Relaxed structures from a DFT study of these cases:
- a 2-atom Zn cluster on bare α-Al2O3(0001)
- a single Zn adatom on bare α-Al2O3(0001)
- a 3-atom Zn cluster on bare α-Al2O3(0001)
- a 4-atom Zn cluster on bare α-Al2O3(0001)
- a 5-atom Zn cluster on bare α-Al2O3(0001)
- a 6-atom Zn cluster on bare α-Al2O3(0001)

They can include metastable forms and reference structures, such as a clean host or a free molecule. Learned potentials proposed many of the starting structures, and made any amorphous part.

A slab (Al56O84Zn6), relaxed in rev-vdW-DF2 with the first 35 atoms held:
146
Lattice="12.5758 0 0 -6.2879 10.891 0 0 0 25.3" pbc="T T F"
Al 0.001 0 2
Al 8.085 1.556 2
Al 3.594 3.112 2
Al -0.897 4.668 2
Al 7.187 6.224 2
Al 2.696 7.78 2
Al -1.796 9.336 2
O 11.002 0.59 2.137
O 1.299 1.069 2.137
O 3.871 1.453 2.137
O 6.511 2.146 2.137
O 9.383 2.625 2.137
O -0.621 3.009 2.137
O 2.019 3.702 2.137
O 4.892 4.181 2.137
O 7.464 4.565 2.137
O -2.472 5.258 2.137
O 0.401 5.737 2.137
O 2.972 6.121 2.137
O 5.612 6.814 2.137
O -4.091 7.293 2.137
O -1.519 7.677 2.137
O 1.121 8.369 2.137
O 3.994 8.848 2.137
O 6.565 9.233 2.137
O -3.37 9.925 2.137
O -0.498 10.404 2.137
O 2.074 10.789 2.137
Al 5.39 1.038 3.002
Al 0.899 2.593 3.002
Al 8.984 4.149 3.002
Al 4.492 5.705 3.002
Al 0.001 7.261 3.002
Al -4.49 8.817 3.002
Al 3.594 10.373 3.002
Al 2.696 0.517 3.306
Al 10.785 2.068 3.299
Al 6.281 3.63 3.299
Al 1.8 5.189 3.305
Al -2.688 6.75 3.305
Al 5.388 8.303 3.307
Al 0.896 9.848 3.302
O 4.267 0.063 4.295
O 6.782 0.553 4.276
O 9.595 0.96 4.305
O -0.213 1.626 4.299
O 2.299 2.114 4.301
O 5.106 2.496 4.296
O 7.879 3.175 4.293
O 10.395 3.683 4.311
O 0.626 4.041 4.298
O 3.387 4.726 4.303
O 5.916 5.226 4.326
O 8.694 5.604 4.313
O -1.133 6.265 4.321
O 1.4 6.772 4.299
O 4.212 7.149 4.302
O 6.96 7.848 4.309
O -3.101 8.336 4.295
O -0.295 8.699 4.288
O 2.482 9.406 4.289
O 4.994 9.902 4.296
O -4.782 10.275 4.305
Al -0.002 0.006 5.206
Al 8.055 1.528 5.175
Al 3.594 3.104 5.203
Al -0.852 4.655 5.215
Al 7.189 6.26 5.227
Al 2.689 7.785 5.197
Al -1.8 9.328 5.199
Al 8.989 4.154 5.505
Al 5.374 1.019 5.638
Al 0.918 2.589 5.622
Al 4.488 5.71 5.617
Al -4.495 8.831 5.634
Al 3.596 10.365 5.644
Al -0.012 7.268 5.655
O 8.367 0.143 6.475
O 11.193 0.503 6.484
O 1.114 0.991 6.55
O 3.872 1.682 6.5
O 6.706 2.038 6.456
O -0.602 3.22 6.521
O 2.196 3.596 6.53
O 4.727 4.09 6.525
O 0.188 5.618 6.513
O 2.985 6.316 6.521
O 8.285 7.205 6.525
O -1.549 7.877 6.503
O 1.31 8.272 6.475
O 3.817 8.732 6.485
O 6.562 9.446 6.527
O -3.205 9.826 6.513
O -0.679 10.284 6.466
O 9.211 2.631 6.578
O 7.535 4.725 6.58
O -2.386 5.094 6.643
O 5.789 6.668 6.573
Al 6.271 3.565 7.441
Al 2.72 0.517 7.536
Al 10.807 2.05 7.458
Al 1.799 5.203 7.532
Al 0.892 9.86 7.503
Al -2.676 6.8 7.608
Al 5.356 8.341 7.55
Al 8.061 1.503 7.797
Al 3.622 3.088 7.821
Al 2.67 7.815 7.796
Al -1.778 9.362 7.796
Al 6.261 10.885 7.826
Al -0.86 4.708 7.878
Al 7.192 6.265 7.865
Al 9.005 4.191 8.097
O 6.917 0.455 8.639
O 9.622 1.111 8.635
O 7.713 3.103 8.627
O -0.263 8.903 8.617
O 2.306 9.35 8.636
O -2.174 10.884 8.644
O -0.419 1.545 8.722
O 2.51 1.996 8.711
O 5.167 2.654 8.684
O -2.037 3.539 8.692
O 0.642 4.248 8.72
O 3.204 4.62 8.688
O 8.715 5.804 8.673
O -1.243 6.243 8.724
O 1.556 6.684 8.651
O 4.196 7.391 8.693
O 6.771 7.777 8.726
O -2.915 8.271 8.715
O 5.112 9.814 8.672
O -4.784 10.504 8.705
Al 0.933 2.583 8.826
O 6.07 5.084 8.758
Al 4.473 5.73 8.8
Al -4.496 8.848 8.911
Al 0.042 7.311 9.204
Al 5.373 0.986 9.301
Al 3.577 10.349 9.303
Zn 10.29 2.271 10.398
Zn 6.557 3.577 10.371
Zn 1.002 8.974 11.155
Zn 9.043 0.162 11.605
Zn 6.377 0.807 11.594
Zn 8.237 2.587 11.928
